Relaxed crystal structures

Ba2SeCl2 (P-3m1), relaxed in r2SCAN+rVV10:
{"group": "P-3m1", "cell": {"a": 4.919, "c": 8.042}, "sites": [["Ba", "2d", "1/3", "2/3", 0.2254], ["Se", "1a", 0, 0, 0], ["Cl", "2d", "1/3", "2/3", 0.6279]]}

Ba2SeCl2 (P-4m2), relaxed in r2SCAN+rVV10:
{"group": "P-4m2", "cell": {"a": 4.396, "c": 8.648}, "sites": [["Se", "1a", 0, 0, 0], ["Ba", "2g", 0, 0.5, 0.254], ["Cl", "2g", 0, 0.5, 0.6261]]}

Ba5Se3Cl4 (R-3m), relaxed in r2SCAN+rVV10:
{"group": "R-3m", "cell": {"a": 4.869, "c": 59.822}, "sites": [["Ba", "3a", 0, 0, 0], ["Ba", "6c", 0, 0, 0.2721], ["Ba", "6c", 0, 0, 0.136], ["Se", "6c", 0, 0, 0.3638], ["Se", "3b", 0, 0, 0.5], ["Cl", "6c", 0, 0, 0.0814], ["Cl", "6c", 0, 0, 0.2176]]}

Ba2SeCl2 (I4/mmm), relaxed in r2SCAN+rVV10:
{"group": "I4/mmm", "cell": {"a": 4.038, "c": 17.594}, "sites": [["Se", "2a", 0, 0, 0], ["Ba", "4e", 0, 0, 0.3852], ["Cl", "4e", 0, 0, 0.197]]}
